Relaxed structures: Cd(0001) on Mo2N(100) (anti-anatase structure)

The metal film is strained to fit the substrate, and the learned potential PET-MAD placed it. DFT then relaxed the substrate's upper half and the film's two nearest planes, with the rest of the film rigid.

The interface (36 Cd, 32 Mo and 16 N atoms), relaxed in r2SCAN+rVV10:
84
Lattice="-8.4955 0 0 -4.2477 -7.9034 0 0 0 28.9777" pbc="T T F"
N -10.62 -5.799 5.5
N -6.372 -5.799 5.5
N -8.495 -0.123 5.5
N -4.247 -0.123 5.5
Mo -10.618 -7.889 5.732
Mo -6.37 -7.889 5.732
Mo -8.495 -5.934 5.732
Mo -4.248 -5.934 5.732
Mo -6.371 -3.764 5.71
Mo -2.123 -3.764 5.71
Mo -8.494 -2.157 5.711
Mo -4.247 -2.157 5.711
Mo -8.495 -7.793 7.729
Mo -4.248 -7.793 7.729
Mo -10.619 -6.038 7.729
Mo -6.372 -6.038 7.729
Mo -8.495 -4.062 7.729
Mo -4.248 -4.062 7.729
N -6.372 -3.952 7.729
N -2.124 -3.952 7.729
N -8.495 -1.976 7.729
N -4.248 -1.976 7.729
Mo -6.372 -1.866 7.729
Mo -2.124 -1.866 7.729
N -8.503 -7.875 9.935
N -4.245 -7.86 9.868
N -10.619 -5.972 9.868
Mo -8.483 -5.772 9.877
Mo -4.258 -5.75 9.853
Mo -6.373 -3.87 9.928
Mo -2.121 -3.868 9.926
Mo -8.495 -2.059 9.922
Mo -4.244 -2.062 9.929
Mo -6.362 -0.181 9.855
Mo -2.131 -0.158 9.885
N -6.363 -5.961 9.95
Mo -4.212 -7.788 11.918
Mo -10.647 -6.042 11.914
Mo -8.486 -4.022 11.936
Mo -4.264 -3.91 11.927
Mo -6.358 -2.047 11.934
Mo -2.123 -1.891 11.945
Mo -8.505 -7.664 12.03
N -6.365 -4.143 12.004
N -2.133 -3.97 11.968
N -8.48 -1.95 11.971
N -4.252 -1.819 12.012
Mo -6.369 -6.211 12.06
Cd -4.007 -5.743 14.153
Cd -6.569 -0.21 14.168
Cd -9.079 -5.66 14.275
Cd -1.387 -0.341 14.361
Cd -5.246 -2.972 14.732
Cd -2.415 -3.17 14.758
Cd -8.072 -2.862 14.764
Cd -3.991 -0.377 15.345
Cd -6.53 -5.574 15.38
Cd -10.856 -5.814 16.718
Cd -8.076 -0.565 16.846
Cd -6.639 -3.22 17.598
Cd -3.8 -3.157 17.6
Cd -9.473 -3.183 17.703
Cd -8.147 -5.835 17.815
Cd -2.322 -0.514 17.763
Cd -5.039 -5.863 17.907
Cd -5.388 -0.499 17.938
Cd -9.446 -6.664 20.519
Cd -6.615 -6.664 20.519
Cd -3.783 -6.664 20.519
Cd -8.031 -4.029 20.519
Cd -5.199 -4.029 20.519
Cd -2.367 -4.029 20.519
Cd -6.615 -1.395 20.519
Cd -3.783 -1.395 20.519
Cd -0.951 -1.395 20.519
Cd -10.862 -5.786 23.304
Cd -8.03 -5.786 23.304
Cd -5.199 -5.786 23.304
Cd -9.446 -3.151 23.304
Cd -6.615 -3.151 23.304
Cd -3.783 -3.151 23.304
Cd -8.031 -0.517 23.304
Cd -5.199 -0.517 23.304
Cd -2.367 -0.517 23.304

The strained film alone (36 Cd atoms), relaxed in r2SCAN+rVV10:
36
Lattice="-8.4955 0 0 -4.2477 -7.9034 0 0 0 28.9777" pbc="T T F"
Cd -8.021 -2.927 14.837
Cd -5.187 -2.918 14.844
Cd -2.357 -2.92 14.847
Cd -9.448 -5.553 14.868
Cd -6.602 -5.556 14.859
Cd -3.773 -5.556 14.857
Cd -6.597 -0.291 14.874
Cd -3.768 -0.281 14.86
Cd -0.933 -0.291 14.858
Cd -10.86 -6.156 17.739
Cd -8.022 -6.169 17.692
Cd -5.191 -6.171 17.694
Cd -9.436 -3.532 17.696
Cd -6.607 -3.531 17.708
Cd -3.775 -3.531 17.707
Cd -8.022 -0.892 17.723
Cd -5.195 -0.897 17.694
Cd -2.356 -0.905 17.705
Cd -9.446 -6.664 20.519
Cd -6.615 -6.664 20.519
Cd -3.783 -6.664 20.519
Cd -8.031 -4.029 20.519
Cd -5.199 -4.029 20.519
Cd -2.367 -4.029 20.519
Cd -6.615 -1.395 20.519
Cd -3.783 -1.395 20.519
Cd -0.951 -1.395 20.519
Cd -10.862 -5.786 23.304
Cd -8.03 -5.786 23.304
Cd -5.199 -5.786 23.304
Cd -9.446 -3.151 23.304
Cd -6.615 -3.151 23.304
Cd -3.783 -3.151 23.304
Cd -8.031 -0.517 23.304
Cd -5.199 -0.517 23.304
Cd -2.367 -0.517 23.304

The substrate's slab alone (32 Mo and 16 N atoms), relaxed in r2SCAN+rVV10:
48
Lattice="-8.4955 0 0 -4.2477 -7.9034 0 0 0 28.9777" pbc="T T F"
N -10.62 -5.799 5.5
N -6.372 -5.799 5.5
N -8.495 -0.123 5.5
N -4.247 -0.123 5.5
Mo -10.618 -7.889 5.732
Mo -6.37 -7.889 5.732
Mo -8.495 -5.934 5.732
Mo -4.248 -5.934 5.732
Mo -6.371 -3.764 5.71
Mo -2.123 -3.764 5.71
Mo -8.494 -2.157 5.711
Mo -4.247 -2.157 5.711
Mo -8.495 -7.793 7.729
Mo -4.248 -7.793 7.729
Mo -10.619 -6.038 7.729
Mo -6.372 -6.038 7.729
Mo -8.495 -4.062 7.729
Mo -4.248 -4.062 7.729
N -6.372 -3.952 7.729
N -2.124 -3.952 7.729
N -8.495 -1.976 7.729
N -4.248 -1.976 7.729
Mo -6.372 -1.866 7.729
Mo -2.124 -1.866 7.729
Mo -6.382 -0.204 9.85
Mo -2.134 -0.204 9.85
N -8.515 -7.88 9.886
N -4.267 -7.88 9.886
N -10.6 -5.955 9.882
N -6.352 -5.955 9.882
Mo -8.485 -5.728 9.853
Mo -4.237 -5.728 9.853
Mo -6.373 -3.861 9.921
Mo -2.126 -3.861 9.921
Mo -8.493 -2.07 9.919
Mo -4.245 -2.07 9.919
Mo -8.494 -7.699 11.886
Mo -4.246 -7.699 11.886
Mo -10.621 -6.113 11.88
Mo -6.374 -6.113 11.88
Mo -8.493 -3.939 11.903
Mo -4.245 -3.939 11.903
Mo -6.374 -1.979 11.903
Mo -2.126 -1.979 11.903
N -10.616 -4.077 12.133
N -6.368 -4.077 12.133
N -8.499 -1.837 12.127
N -4.251 -1.837 12.127

The strained film alone (36 Cd atoms), relaxed in r2SCAN+rVV10:
36
Lattice="-8.4955 0 0 -4.2477 -7.9034 0 0 0 28.9777" pbc="T T F"
Cd -9.371 -6.296 14.278
Cd -6.539 -6.296 14.278
Cd -3.707 -6.296 14.278
Cd -7.955 -3.662 14.278
Cd -5.123 -3.662 14.278
Cd -2.292 -3.662 14.278
Cd -6.539 -1.027 14.278
Cd -3.707 -1.027 14.278
Cd -0.876 -1.027 14.278
Cd -10.782 -5.54 17.119
Cd -7.95 -5.54 17.119
Cd -5.118 -5.54 17.119
Cd -9.366 -2.906 17.119
Cd -6.534 -2.906 17.119
Cd -3.702 -2.906 17.119
Cd -7.95 -0.271 17.119
Cd -5.118 -0.271 17.119
Cd -2.286 -0.271 17.119
Cd -9.37 -6.336 19.911
Cd -6.538 -6.336 19.911
Cd -3.707 -6.336 19.911
Cd -7.954 -3.701 19.911
Cd -5.123 -3.701 19.911
Cd -2.291 -3.701 19.911
Cd -6.538 -1.067 19.911
Cd -3.707 -1.067 19.911
Cd -0.875 -1.067 19.911
Cd -10.786 -5.458 22.696
Cd -7.954 -5.458 22.696
Cd -5.123 -5.458 22.696
Cd -9.37 -2.823 22.696
Cd -6.538 -2.823 22.696
Cd -3.707 -2.823 22.696
Cd -7.954 -0.189 22.696
Cd -5.123 -0.189 22.696
Cd -2.291 -0.189 22.696
